Relaxed structures: amorphous Zr61Ta26La13 oxide

A learned potential made each cell by melting and quenching, and DFT then relaxed it at 0 K.

A cell of the glass, with its volume free (La4O66Ta8Zr20), relaxed in r2SCAN+rVV10:
98
Lattice="10.9113 0 0 0 10.9113 0 0 0 10.9113" pbc="T T T"
O 8.515 4.756 0.17
O 3.177 4.116 0.336
O 0.481 4.175 0.277
La 10.588 6.383 0.257
Ta 4.811 3.344 0.484
O 0.434 1.428 0.58
Zr 7.67 10.841 0.555
O 5.74 10.541 1.069
Zr 4.668 8.982 1.443
O 8.412 9.169 1.442
Zr 8.127 3.193 1.544
O 6.34 4.032 1.634
O 6.187 7.452 1.651
Zr 1.429 10.817 1.835
Zr 0.812 3.002 1.899
O 8.517 1.134 2.015
O 0.176 9.295 2.087
O 2.431 1.689 2.376
O 4.563 2.81 2.449
O 9.802 6.78 2.436
O 9.902 3.581 2.54
O 3.052 9.757 2.506
O 1.685 4.72 2.923
Ta 9.52 8.619 2.903
O 4.618 5.746 3.045
O 0.087 1.261 3.062
O 7.268 5.423 3.519
O 5.037 8.595 3.524
O 7.655 2.75 3.609
Ta 6.313 7.111 3.572
Zr 5.923 3.847 3.752
Ta 9.285 1.418 3.876
Ta 3.496 2.054 3.945
Ta 2.96 5.606 3.932
O 9.054 10.356 3.894
O 7.833 8.055 4.012
O 2.433 7.444 4.249
La 9.455 5.209 4.352
O 3.144 0.331 4.734
O 5.309 1.801 4.666
O 3.89 3.938 4.699
O 10.395 8.295 4.729
Zr 3.482 9.237 4.661
O 1.961 2.496 5.031
O 9.706 2.91 5.187
O 5.501 6.529 5.349
O 10.656 0.549 5.494
O 8.146 0.857 5.696
O 2.232 5.543 5.742
O 1.694 9.477 5.787
O 6.397 3.86 5.903
Zr 9.389 9.728 5.892
Zr 1.101 7.469 6.145
Zr 1.668 0.617 6.22
O 10.69 5.852 6.248
O 7.976 6.074 6.163
O 4.732 9.278 6.216
Zr 6.472 1.788 6.371
Zr 2.669 3.767 6.656
Ta 6.113 5.601 6.894
Zr 9.75 1.887 6.973
O 3.481 1.84 7.146
O 0.839 2.45 7.245
O 7.761 9.33 7.16
O 10.142 8.181 7.266
O 4.453 4.723 7.416
Zr 9.295 6.253 7.641
O 7.902 2.545 7.664
O 9.971 10.827 7.729
O 5.633 0.622 7.806
O 2.232 7.653 7.799
Zr 5.791 9.313 7.891
O 5.708 7.152 8.171
O 1.938 10.807 8.168
O 1.959 4.636 8.324
O 7.445 5.172 8.422
Ta 3.702 0.898 8.817
O 10.057 4.714 8.773
Zr 9.049 9.267 8.931
O 4.111 9.94 9.05
O 10.047 2.2 9.158
Zr 0.802 3.416 9.353
Zr 8.348 3.559 9.387
O 2.127 1.898 9.547
La 3.57 5.861 9.466
O 8.992 7.262 9.522
Zr 2.226 8.759 9.534
O 0.197 9.197 9.612
Zr 0.363 0.364 9.711
O 7.104 9.32 9.739
O 4.651 1.841 10.209
O 5.523 4.673 10.238
O 9.285 10.813 10.243
O 1.679 7.017 10.417
La 6.863 6.717 10.455
O 7.555 2.191 10.748
O 4.1 7.959 10.707
O 2.045 10.41 10.866

A cell of the glass, with its volume free (La5O70Ta9Zr20), relaxed in r2SCAN+rVV10:
104
Lattice="11.0481 0 0 0 11.0481 0 0 0 11.0481" pbc="T T T"
O 4.815 1.886 0.086
O 8.693 5.057 0.056
O 3.594 10.113 0.236
O 1.959 6.055 0.293
O 6.04 8.932 0.262
O 10.657 0.62 0.351
Ta 0.862 7.615 0.359
O 8.528 2.13 0.557
Zr 3.709 5.207 0.719
Zr 1.668 10.937 0.789
Ta 10.563 2.439 1.075
O 6.88 6.59 1.084
O 10.56 6.823 1.271
O 8.489 10.357 1.307
Ta 7.19 4.822 1.369
Zr 7.643 8.46 1.516
O 5.998 0.253 1.582
O 1.776 8.677 1.738
O 1.159 1.793 1.831
O 3.039 3.519 1.805
Ta 7.75 1.002 1.978
Zr 4.611 2.103 2.036
O 0.2 4.088 1.988
O 5.278 4.43 2.058
O 3.288 0.427 2.312
La 4.333 9.15 2.272
O 3.965 6.682 2.478
O 8.603 4.476 2.644
O 6.635 2.425 2.718
O 9.563 1.816 2.776
Zr 10.324 5.672 3.004
O 8.85 7.456 2.966
O 0.794 10.627 3.137
Zr 1.62 3.304 3.334
O 6.558 8.586 3.273
O 6.63 5.785 3.625
O 0.949 6.701 3.581
O 8.143 0.075 3.669
Ta 4.651 5.58 3.816
Zr 0.993 8.664 3.941
O 3.611 2.226 4.084
Zr 2.556 0.371 4.236
Zr 10.208 0.368 4.274
O 2.916 4.786 4.271
O 2.805 9.396 4.367
O 4.907 10.668 4.442
O 0.346 4.437 4.461
Ta 7.699 7.169 4.527
O 0.842 1.693 4.685
La 7.668 3.514 4.724
O 9.514 6.292 4.934
O 10.538 9.523 5.032
Zr 6.748 10.483 5.002
O 5.307 4.163 5.313
O 4.699 6.735 5.302
O 6.536 1.641 5.505
Zr 1.532 5.819 5.544
O 7.51 8.631 5.63
Zr 4.659 2.1 5.876
O 1.483 7.805 5.873
O 9.233 0.912 5.977
O 7.443 5.815 6.104
O 3.238 0.66 6.23
O 9.361 3.689 6.255
La 4.076 9.124 6.72
Ta 9.298 5.6 6.828
Zr 10.689 2.134 6.988
Ta 4.826 5.308 6.997
O 0.225 5.403 7.026
O 6.444 10.599 6.981
O 2.915 5.46 7.111
O 0.533 0.338 7.234
O 4.247 3.3 7.412
La 0.139 9.049 7.471
O 9.434 7.25 7.768
O 1.359 2.705 7.891
O 4.842 7.14 7.866
Zr 7.866 0.54 7.996
O 2.385 9.751 8.031
Zr 2.318 0.756 8.264
O 5.853 4.84 8.442
O 9.359 10.216 8.481
O 9.464 1.936 8.557
O 6.98 2.349 8.648
O 8.995 4.855 8.6
O 4.433 1.048 8.797
O 5.073 9.446 8.96
La 1.389 4.685 9.123
Zr 5.107 3.004 9.344
O 7.276 7.157 9.317
Ta 5.571 7.739 9.607
O 0.19 6.929 9.651
Zr 8.448 3.313 9.806
Zr 9.144 6.639 9.806
O 7.408 0.001 9.926
O 3.522 4.168 10.059
O 1.947 0.906 10.193
Zr 5.249 10.901 10.44
O 10.626 3.361 10.471
Zr 9.449 10.294 10.476
O 0.452 9.417 10.648
O 4.484 6.742 10.717
O 6.553 3.831 10.862
O 8.98 8.362 10.912

A cell of the glass, with its volume free (La4O66Ta8Zr20), relaxed in r2SCAN+rVV10:
98
Lattice="10.8506 0 0 0 10.8506 0 0 0 10.8506" pbc="T T T"
O 0.268 5.93 0
O 2.914 1.887 0.058
O 9.567 3.859 0.067
O 8.647 1.49 0.243
O 5.464 10.477 0.191
Ta 2.316 0.062 0.274
O 4.627 4.132 0.588
O 0.575 0.263 0.77
La 4.723 8.242 0.789
La 2.011 4.161 0.958
O 8.723 6.673 1.473
O 1.466 7.897 1.635
O 8.764 9.65 1.579
Zr 9.077 2.9 1.774
O 3.207 10.424 1.937
O 6.876 2.799 2.055
O 0.218 2.898 2.281
O 5.739 5.927 2.33
Ta 5.476 4.086 2.38
O 6.616 8.549 2.4
La 6.837 0.199 2.605
Ta 8.584 8.088 2.728
O 3.658 3.611 2.826
O 9.207 1.224 3.005
O 1.678 5.5 3.218
O 3.825 7.603 3.222
Ta 1.97 7.414 3.353
O 10.44 7.731 3.467
O 8.944 3.839 3.594
O 1.929 1.621 3.727
Ta 2.947 0.066 3.82
O 4.714 0.776 3.782
O 1.739 9.369 3.948
Zr 5.821 7.262 4.049
Ta 10.68 1.903 4.054
O 7.847 6.939 4.133
O 5.929 4.056 4.326
O 8.774 9.49 4.256
Zr 2.556 3.706 4.49
La 10.228 5.58 4.661
O 5.901 9.15 4.838
O 7.036 1.019 4.868
O 0.603 3.496 4.878
O 0.239 0.299 5.052
Zr 7.711 3.077 5.111
O 1.311 7.289 5.243
Zr 10.719 9.059 5.152
O 3.135 5.218 5.639
O 9.491 2.057 5.665
O 3.383 10.759 5.718
O 3.837 2.79 5.779
O 5.41 6.447 5.817
Zr 5.194 1.217 5.944
Zr 7.473 9.735 5.915
O 8.472 4.761 6.022
O 9.824 7.468 6.454
O 6.325 2.902 6.622
Zr 4.961 4.512 6.56
O 9.382 9.935 6.733
O 0.615 5.2 6.946
O 3.464 8.177 6.872
Zr 2.208 6.526 6.96
O 1.006 9.638 7.011
Zr 10.517 0.818 7.133
O 7.142 8.077 7.126
O 6.5 0.066 7.219
Zr 8.241 6.272 7.336
O 1.243 2.16 7.483
Zr 3.048 10.027 7.6
Zr 5.252 7.532 7.767
O 4.223 0.951 7.863
O 6.395 5.494 7.913
O 3.886 5.937 8.033
Zr 0.112 3.828 8.224
O 9.526 2.262 8.289
Zr 10.349 8.673 8.306
O 4.395 3.611 8.502
O 9.136 4.776 8.616
O 1.233 7.446 8.605
O 4.848 9.403 8.617
Zr 2.916 2.249 8.834
O 10.332 10.672 8.913
O 8.95 7.248 9.036
O 2.18 0.247 9.159
Ta 6.171 10.797 9.282
O 6.486 1.808 9.441
O 1.627 3.809 9.49
Zr 8.11 2.941 9.587
O 7.817 10.053 9.626
Zr 5.188 5.078 9.759
O 5.546 7.086 9.831
O 7.168 4.664 10.364
O 10.661 8.663 10.392
Zr 9.064 5.869 10.538
O 2.695 9.058 10.507
Ta 1.452 7.435 10.594
O 2.99 6.314 10.826
Zr 9.578 10.507 10.816

A cell of the glass, with its volume free (La4O66Ta8Zr20), relaxed in r2SCAN+rVV10:
98
Lattice="10.8259 0 0 0 10.8259 0 0 0 10.8259" pbc="T T T"
O 1.988 0.174 0.167
O 5.349 9.387 0.236
O 8.519 7.02 0.326
Ta 6.611 7.961 0.287
O 7.627 2.906 0.429
O 10.319 9.401 0.387
O 4.907 1.477 0.52
O 4.749 6.873 0.544
O 0.748 5.781 1.015
Zr 2.742 6.759 1.159
O 2.309 8.721 1.481
O 7.071 0.415 1.576
Ta 6.284 2.17 1.607
La 9.123 5.42 1.684
Zr 8.915 10.411 1.744
La 3.83 10.593 1.912
O 7.27 8.552 2.035
O 9.86 1.276 2.057
O 5.184 3.466 2.579
O 6.893 5.901 2.569
O 10.606 3.919 2.956
O 4.585 8.338 3.016
O 10.034 9.03 3.042
O 7.621 2.686 3.111
O 2.254 6.646 3.185
O 5.334 1.095 3.305
O 2.546 1.606 3.377
Zr 6.386 7.561 3.606
Zr 9.602 2.399 3.727
O 9.768 6.305 3.795
Zr 6.611 4.39 3.939
O 2.337 9.857 3.885
Zr 0.824 5.364 3.99
O 8.421 10.787 3.953
Zr 3.916 2.918 4.298
O 4.659 4.98 4.372
Zr 3.18 8.089 4.497
Zr 6.737 0.888 4.716
O 2.035 3.911 4.699
Ta 9.553 9.27 4.773
Ta 1.876 0.593 4.891
O 0.327 1.829 4.881
O 8.539 4.187 4.991
O 7.762 8.332 5.008
O 6.084 2.792 5.275
O 6.833 5.998 5.29
O 5.087 7.713 5.354
O 0.147 10.365 5.395
O 3.695 1.123 5.506
O 8.535 1.775 5.738
Zr 8.979 6.215 5.727
O 5.944 10.194 5.724
O 2.701 6.544 5.835
O 0.225 5.401 5.932
O 10.283 7.882 5.907
O 3.72 3.596 6.344
Zr 4.601 5.714 6.276
O 2.967 9.197 6.351
Zr 10.256 1.119 6.785
Zr 7.687 3.436 6.837
Ta 6.357 8.347 6.801
O 1.652 0.831 6.947
Zr 1.601 4.118 6.863
Zr 4.136 10.663 7.059
O 9.044 10.247 7.231
O 0.084 2.982 7.309
O 5.924 4.389 7.406
O 7.899 7.5 7.433
O 8.7 5.074 7.499
La 1.319 7.629 7.611
O 5.218 7.096 7.748
O 5.501 1.621 7.754
O 3.509 5.252 8.038
O 5.692 9.589 8.05
Ta 4.499 3.156 8.131
O 8.263 2.399 8.451
O 2.606 2.921 8.591
O 0.971 5.352 8.551
O 3.568 0.293 8.883
O 10.477 0.925 8.89
O 10.073 7.747 8.902
O 0.978 9.706 8.885
Zr 1.732 1.133 9.111
Zr 9.511 9.777 9.115
Zr 8.665 6.376 9.167
Zr 4.717 5.792 9.58
La 6.279 0.289 9.776
O 5.111 3.843 9.781
O 6.652 6.418 9.77
O 7.633 9.018 9.862
Zr 9.33 2.378 10.103
O 2.111 7.598 10.069
O 9.709 4.655 10.193
Ta 1.012 4.65 10.282
O 0.67 2.776 10.416
O 8.682 0.429 10.469
O 2.874 5.076 10.693
Ta 1.299 9.249 10.763

A cell of the glass, with its volume free (La5O68Ta9Zr19), relaxed in r2SCAN+rVV10:
101
Lattice="11.067 0 0 0 11.067 0 0 0 11.067" pbc="T T T"
O 10.397 10.131 0.057
O 5.568 3.383 0.207
Zr 9.097 5.252 0.274
O 2.344 9.37 0.342
O 7.18 5.868 0.414
O 6.639 0.499 0.473
O 1.472 3.067 0.503
Zr 3.357 2.677 0.644
Zr 5.155 5.496 0.588
La 1.536 5.565 0.619
O 3.49 7.008 0.715
O 7.414 8.512 0.979
Zr 8.596 10.299 0.993
Zr 7.132 2.349 1.065
Ta 10.54 2.568 1.094
O 9.737 6.925 1.235
O 8.66 3.567 1.36
O 9.013 1.187 1.481
O 10.783 4.437 1.56
O 3.676 4.5 1.95
O 3.224 1.288 2.071
Zr 2.933 8.633 2.144
O 4.866 9.248 2.095
O 0.478 1.358 2.162
O 1.008 7.603 2.221
O 5.613 6.553 2.447
O 9.848 9.486 2.525
Ta 6.529 8.308 2.78
O 7.371 10.241 2.85
O 6.409 2.244 2.874
Ta 10.32 7.669 2.867
La 5.159 0.138 3.492
Ta 1.784 1.187 3.532
O 3.139 7.226 3.535
O 8.208 7.626 3.593
O 2.506 10.187 3.588
Zr 4.103 5.59 3.673
O 10.146 6.173 4.261
O 9.22 2.518 4.407
O 1.227 2.808 4.39
O 5.839 4.53 4.405
La 9.186 10.945 4.386
O 5.873 8.796 4.453
O 0.457 0.262 4.611
O 3.419 1.668 4.603
Zr 7.29 2.886 4.646
O 10.818 8.585 4.82
O 2.621 4.898 5.086
O 7.088 0.973 5.273
Zr 1.441 9.601 5.279
La 10.581 4.117 5.405
Zr 8.837 7.268 5.541
O 4.677 6.442 5.63
O 4.862 10.884 5.788
Zr 2.771 3.012 5.936
O 2.631 8.241 6.05
O 7.92 4.389 6.082
O 8.609 9.199 6.079
O 5.874 2.913 6.265
Ta 5.913 5.071 6.275
O 7.026 6.678 6.269
Zr 2.837 6.381 6.693
La 5.404 8.656 6.685
O 2.03 11 6.724
Ta 5.786 1.044 6.866
O 1.202 2.744 7.183
O 4.045 4.491 7.202
O 9.644 6.156 7.164
O 3.871 1.913 7.399
O 1.042 5.955 7.515
O 9.879 0.393 7.619
O 9.702 3.467 7.657
O 7.133 10.973 7.692
Zr 8.793 9.77 8.015
O 3.865 7.247 8.149
O 6.412 4.719 8.203
Ta 8.384 4.783 8.181
O 4.738 10.811 8.222
Ta 2.851 0.36 8.337
O 7.217 8.344 8.268
Zr 10.834 1.907 8.408
O 10.508 8.642 8.588
O 6.106 1.876 8.825
Ta 10.905 6.694 8.76
Zr 4.69 3.359 8.917
O 2.7 9.615 8.915
O 1.153 0.532 9.312
O 8.784 6.459 9.434
Zr 6.224 10.953 9.672
O 8.299 3.947 9.81
O 3.597 1.722 9.895
O 1.305 7.437 9.873
O 10.871 5.28 10.018
Zr 3.671 8.066 9.988
O 8.043 9.977 9.994
O 5.338 6.712 10.068
Zr 0.838 9.615 10.087
Zr 7.064 7.717 10.182
O 5.344 9.203 10.204
O 10.316 2.282 10.339
O 3.61 4.494 10.275
